Relaxed surfaces of HfAs (Cmcm)

Miller indices refer to the conventional cell with roughly a = 3.6 Å, b = 9.8 Å, c = 13.2 Å. A slab's termination, or an adsorbate's site, needn't be the most stable one. Unless it was free, the lattice is the bulk crystal's, which may come from another functional.

A (010) slab (18 As and 18 Hf atoms), relaxed in r2SCAN:
36
Lattice="3.6074 0 0 0 13.1792 0 0 0 27.9372" pbc="T T F"
As 0 9.884 7.495
As 0 0.706 7.643
As 0 5.884 7.643
Hf 0 3.295 7.986
Hf 1.804 8.028 8.318
Hf 1.804 11.74 8.318
Hf 1.804 1.353 9.811
Hf 1.804 5.236 9.811
As 0 7.276 10.384
Hf 0 9.884 10.353
As 0 12.493 10.384
As 0 3.295 10.686
As 1.804 9.884 12.4
As 1.804 0.679 12.635
As 1.804 5.91 12.635
Hf 1.804 3.295 12.704
Hf 0 7.972 13.213
Hf 0 11.796 13.213
Hf 0 1.383 14.724
Hf 0 5.207 14.724
Hf 1.804 9.884 15.233
As 1.804 7.269 15.303
As 1.804 12.5 15.303
As 1.804 3.295 15.537
As 0 9.884 17.252
As 0 0.686 17.553
Hf 0 3.295 17.584
As 0 5.903 17.553
Hf 1.804 7.943 18.126
Hf 1.804 11.826 18.126
Hf 1.804 1.439 19.619
Hf 1.804 5.151 19.619
Hf 0 9.884 19.951
As 0 7.296 20.294
As 0 12.473 20.294
As 0 3.295 20.442

A (170) slab (48 As and 48 Hf atoms), relaxed in r2SCAN:
96
Lattice="13.1792 0 0 0 13.5381 0 0 0 25.7636" pbc="T T F"
As 3.295 10.639 7.473
As 7.354 10.243 7.588
As 12.414 10.243 7.588
Hf 1.455 8.83 7.906
Hf 5.134 8.83 7.906
Hf 9.884 10.604 8.088
As 0.745 6.414 8.575
As 5.845 6.414 8.575
As 3.295 0.39 8.781
As 7.28 0.248 8.905
As 12.488 0.248 8.905
Hf 3.295 6.263 9.01
Hf 1.434 12.006 8.994
Hf 5.156 12.006 8.994
As 9.884 6.151 9.051
Hf 9.884 0.014 9.163
Hf 8.002 8.047 9.198
Hf 11.767 8.047 9.198
As 3.295 3.766 9.969
Hf 1.408 1.725 10.187
Hf 5.182 1.725 10.187
As 7.289 3.576 10.158
As 12.48 3.576 10.158
As 0.674 9.606 10.345
Hf 3.295 9.634 10.31
As 5.916 9.606 10.345
Hf 9.884 3.861 10.365
Hf 7.942 11.413 10.371
Hf 11.827 11.413 10.371
As 9.884 9.459 10.588
Hf 1.288 5.17 11.312
Hf 5.301 5.17 11.312
Hf 7.973 1.215 11.548
Hf 11.796 1.215 11.548
As 3.295 7.157 11.467
As 0.682 12.901 11.542
Hf 3.295 12.923 11.476
As 5.908 12.901 11.542
Hf 9.884 6.982 11.699
As 7.269 7.085 11.695
As 12.5 7.085 11.695
As 9.884 12.769 11.77
Hf 3.295 2.716 12.622
As 0.676 2.715 12.713
As 5.914 2.715 12.713
Hf 7.953 4.571 12.838
Hf 11.816 4.571 12.838
As 3.295 10.506 12.849
As 9.884 2.627 12.914
Hf 1.363 8.562 12.926
Hf 5.226 8.562 12.926
As 7.265 10.417 13.051
Hf 9.884 10.417 13.142
As 12.504 10.417 13.051
As 3.295 0.364 13.993
As 0.679 6.048 14.069
As 5.91 6.048 14.069
Hf 3.295 6.151 14.064
As 7.271 0.232 14.221
As 12.497 0.232 14.221
Hf 1.383 11.918 14.215
Hf 5.207 11.918 14.215
Hf 9.884 0.21 14.288
As 9.884 5.976 14.297
Hf 7.878 7.962 14.451
Hf 11.891 7.962 14.451
As 3.295 3.674 15.176
Hf 1.352 1.72 15.392
Hf 5.237 1.72 15.392
As 7.263 3.527 15.419
As 12.506 3.527 15.419
Hf 3.295 9.272 15.399
Hf 9.884 3.499 15.454
As 0.7 9.557 15.606
As 5.89 9.557 15.606
Hf 7.997 11.408 15.577
Hf 11.772 11.408 15.577
As 9.884 9.367 15.794
Hf 1.413 5.086 16.566
Hf 5.177 5.086 16.566
Hf 3.295 13.119 16.6
As 3.295 6.981 16.713
Hf 8.023 1.127 16.769
Hf 11.746 1.127 16.769
Hf 9.884 6.87 16.753
As 0.691 12.885 16.858
As 5.899 12.885 16.858
As 9.884 12.742 16.983
As 7.334 6.719 17.188
As 12.434 6.719 17.188
Hf 3.295 2.529 17.676
Hf 8.045 4.303 17.857
Hf 11.724 4.303 17.857
As 0.765 2.889 18.175
As 5.825 2.889 18.175
As 9.884 2.494 18.291

A (041) slab (30 As and 30 Hf atoms), relaxed in r2SCAN with the first 25 atoms held:
60
Lattice="3.6074 0 0 1.8037 26.8073 0 0 0 28.4207" pbc="T T F"
Hf 3.607 1.173 11.787
Hf 3.607 7.93 12.084
As 1.804 10.066 12.264
As 3.607 22.084 12.304
Hf 1.804 24.22 12.485
Hf 3.607 4.169 12.781
Hf 3.607 19.53 12.844
As 1.804 6.199 13.24
As 3.607 16.951 13.255
As 1.804 2.24 13.715
As 3.607 12.992 13.73
Hf 3.607 26.469 14.126
Hf 1.804 15.022 14.189
Hf 1.804 21.779 14.486
As 3.607 9.126 14.706
As 3.607 23.915 14.666
Hf 1.804 11.261 14.886
Hf 3.607 6.571 15.246
Hf 1.804 18.018 15.183
As 3.607 20.048 15.642
As 3.607 3.993 15.657
As 3.607 0.034 16.132
As 3.607 16.089 16.117
Hf 3.607 13.511 16.528
Hf 1.804 2.064 16.591
As 1.804 21.074 7.439
Hf 3.607 23.203 7.836
Hf 1.804 18.581 8.211
As 1.804 15.987 8.348
As 1.804 12.054 8.92
Hf 1.804 25.291 9.238
Hf 3.607 14.026 9.396
Hf 3.607 20.799 9.691
As 1.804 8.19 9.823
As 1.804 22.868 9.923
Hf 3.607 10.397 10.094
Hf 3.607 17.045 10.357
Hf 1.804 5.712 10.604
As 1.804 3.093 10.756
As 1.804 19.08 10.881
As 3.607 25.964 11.208
As 1.804 15.166 11.284
Hf 1.804 12.608 11.717
Hf 1.804 8.743 16.873
As 3.607 10.908 17.1
As 1.804 23.018 17.107
Hf 3.607 25.11 17.329
Hf 1.804 5.106 17.553
Hf 1.804 20.457 17.622
As 3.607 7.08 18.041
As 1.804 17.898 18.094
As 1.804 14.062 18.374
As 3.607 3.137 18.607
Hf 3.607 0.545 18.774
Hf 3.607 15.943 18.938
Hf 3.607 22.669 19.29
As 1.804 24.875 19.58
Hf 3.607 19.083 19.961
As 1.804 21.034 20.448
As 1.804 17.158 20.742

A (010) slab (12 As and 12 Hf atoms), relaxed in RPBE:
24
Lattice="3.6423 0 0 0 13.3287 0 0 0 23.1541" pbc="T T F"
As 0 9.997 7.483
As 0 0.707 7.636
As 0 5.957 7.636
Hf 0 3.332 7.993
Hf 1.821 8.123 8.347
Hf 1.821 11.87 8.347
Hf 1.821 1.378 9.83
Hf 1.821 5.286 9.83
As 0 7.343 10.436
Hf 0 9.997 10.375
As 0 12.65 10.436
As 0 3.332 10.721
As 1.821 9.997 12.433
As 1.821 0.678 12.718
As 1.821 5.986 12.718
Hf 1.821 3.332 12.779
Hf 0 8.042 13.324
Hf 0 11.951 13.324
Hf 0 1.458 14.807
Hf 0 5.206 14.807
Hf 1.821 9.997 15.161
As 1.821 7.372 15.518
As 1.821 12.621 15.518
As 1.821 3.332 15.671

A (010) slab with C added as an adsorbate (24 As, 1 C and 24 Hf atoms), relaxed in RPBE with the first 24 atoms held:
49
Lattice="7.2846 0 0 0 13.3287 0 0 0 23.1541" pbc="T T F"
As 0 9.997 6.233
As 3.642 9.997 6.233
As 0 0.707 6.386
As 3.642 0.707 6.386
As 0 5.957 6.386
As 3.642 5.957 6.386
Hf 0 3.332 6.743
Hf 3.642 3.332 6.743
Hf 1.821 8.123 7.097
Hf 5.463 8.123 7.097
Hf 1.821 11.87 7.097
Hf 5.463 11.87 7.097
Hf 1.821 1.378 8.58
Hf 5.463 1.378 8.58
Hf 1.821 5.286 8.58
Hf 5.463 5.286 8.58
Hf 0 9.997 9.125
Hf 3.642 9.997 9.125
As 0 7.343 9.186
As 3.642 7.343 9.186
As 0 12.65 9.186
As 3.642 12.65 9.186
As 0 3.332 9.471
As 3.642 3.332 9.471
As 1.889 9.997 11.155
As 5.396 9.997 11.155
As 1.805 0.673 11.467
As 5.48 0.673 11.467
Hf 1.811 3.332 11.523
Hf 5.474 3.332 11.523
As 1.805 5.991 11.467
As 5.48 5.991 11.467
Hf 3.642 8.028 12.037
Hf 3.642 11.965 12.037
Hf 0 8.146 12.128
Hf 0 11.847 12.128
Hf 3.642 1.48 13.538
Hf 3.642 5.184 13.538
C 0 9.997 13.459
Hf 0 1.448 13.557
Hf 0 5.216 13.557
Hf 1.946 9.997 14.052
Hf 5.339 9.997 14.052
As 1.894 7.323 14.279
As 5.391 7.323 14.279
As 1.894 12.67 14.279
As 5.391 12.67 14.279
As 1.806 3.332 14.408
As 5.478 3.332 14.408

A (010) slab with O added as an adsorbate (24 As, 24 Hf and 1 O atoms), relaxed in RPBE with the first 24 atoms held:
49
Lattice="7.2846 0 0 0 13.3287 0 0 0 23.1541" pbc="T T F"
As 0 9.997 6.233
As 3.642 9.997 6.233
As 0 0.707 6.386
As 3.642 0.707 6.386
As 0 5.957 6.386
As 3.642 5.957 6.386
Hf 0 3.332 6.743
Hf 3.642 3.332 6.743
Hf 1.821 8.123 7.097
Hf 5.463 8.123 7.097
Hf 1.821 11.87 7.097
Hf 5.463 11.87 7.097
Hf 1.821 1.378 8.58
Hf 5.463 1.378 8.58
Hf 1.821 5.286 8.58
Hf 5.463 5.286 8.58
Hf 0 9.997 9.125
Hf 3.642 9.997 9.125
As 0 7.343 9.186
As 3.642 7.343 9.186
As 0 12.65 9.186
As 3.642 12.65 9.186
As 0 3.332 9.471
As 3.642 3.332 9.471
As 1.825 9.997 11.236
As 5.459 9.997 11.236
As 1.821 0.675 11.441
As 5.464 0.675 11.441
As 1.821 5.99 11.441
As 5.464 5.99 11.441
Hf 1.822 3.332 11.517
Hf 5.462 3.332 11.517
Hf 3.642 8.04 12.032
Hf 3.642 11.953 12.032
Hf 0 8.072 12.097
Hf 0 11.921 12.097
Hf 0 1.479 13.52
Hf 0 5.186 13.52
Hf 3.642 1.451 13.553
Hf 3.642 5.213 13.553
As 1.76 7.311 14.212
As 5.525 7.311 14.212
Hf 2.101 9.997 14.161
Hf 5.183 9.997 14.161
As 1.76 12.682 14.212
As 5.525 12.682 14.212
As 1.831 3.332 14.404
As 5.453 3.332 14.404
O 3.642 9.997 15.356

A (010) slab with O added as an adsorbate (24 As, 24 Hf and 1 O atoms), relaxed in RPBE with the first 24 atoms held:
49
Lattice="7.2846 0 0 0 13.3287 0 0 0 23.1541" pbc="T T F"
As 0 9.997 6.233
As 3.642 9.997 6.233
As 0 0.707 6.386
As 3.642 0.707 6.386
As 0 5.957 6.386
As 3.642 5.957 6.386
Hf 0 3.332 6.743
Hf 3.642 3.332 6.743
Hf 1.821 8.123 7.097
Hf 5.463 8.123 7.097
Hf 1.821 11.87 7.097
Hf 5.463 11.87 7.097
Hf 1.821 1.378 8.58
Hf 5.463 1.378 8.58
Hf 1.821 5.286 8.58
Hf 5.463 5.286 8.58
Hf 0 9.997 9.125
Hf 3.642 9.997 9.125
As 0 7.343 9.186
As 3.642 7.343 9.186
As 0 12.65 9.186
As 3.642 12.65 9.186
As 0 3.332 9.471
As 3.642 3.332 9.471
As 1.871 9.997 11.143
As 5.413 9.997 11.143
As 1.809 0.67 11.469
As 5.475 0.67 11.469
Hf 1.802 3.332 11.532
Hf 5.483 3.332 11.532
As 1.809 5.994 11.469
As 5.475 5.994 11.469
Hf 3.642 8.031 12.058
Hf 0 8.085 12.099
Hf 0 11.908 12.099
Hf 3.642 11.962 12.058
Hf 3.642 1.468 13.545
Hf 3.642 5.197 13.545
O 0 9.997 13.475
Hf 0 1.454 13.559
Hf 0 5.21 13.559
Hf 1.977 9.997 13.942
Hf 5.307 9.997 13.942
As 1.868 7.346 14.282
As 5.417 7.346 14.282
As 1.868 12.647 14.282
As 5.417 12.647 14.282
As 1.811 3.332 14.417
As 5.474 3.332 14.417

A (010) slab (24 As and 24 Hf atoms), relaxed in RPBE with the first 24 atoms held:
48
Lattice="7.2846 0 0 0 13.3287 0 0 0 23.1541" pbc="T T F"
As 0 9.997 6.233
As 3.642 9.997 6.233
As 0 0.707 6.386
As 3.642 0.707 6.386
As 0 5.957 6.386
As 3.642 5.957 6.386
Hf 0 3.332 6.743
Hf 3.642 3.332 6.743
Hf 1.821 8.123 7.097
Hf 5.463 8.123 7.097
Hf 1.821 11.87 7.097
Hf 5.463 11.87 7.097
Hf 1.821 1.378 8.58
Hf 5.463 1.378 8.58
Hf 1.821 5.286 8.58
Hf 5.463 5.286 8.58
Hf 0 9.997 9.125
Hf 3.642 9.997 9.125
As 0 7.343 9.186
As 3.642 7.343 9.186
As 0 12.65 9.186
As 3.642 12.65 9.186
As 0 3.332 9.471
As 3.642 3.332 9.471
As 1.821 9.997 11.184
As 5.463 9.997 11.184
As 1.821 0.679 11.465
As 5.463 0.679 11.465
Hf 1.822 3.332 11.528
Hf 5.463 3.332 11.528
As 1.821 5.986 11.465
As 5.463 5.986 11.465
Hf 0 8.042 12.073
Hf 3.642 8.042 12.072
Hf 0 11.952 12.073
Hf 3.642 11.951 12.072
Hf 0 1.461 13.554
Hf 3.642 1.459 13.555
Hf 0 5.204 13.554
Hf 3.642 5.205 13.555
Hf 1.823 9.997 13.913
Hf 5.462 9.997 13.913
As 1.821 7.372 14.269
As 5.464 7.372 14.269
As 1.821 12.621 14.269
As 5.464 12.621 14.269
As 1.822 3.332 14.421
As 5.462 3.332 14.421
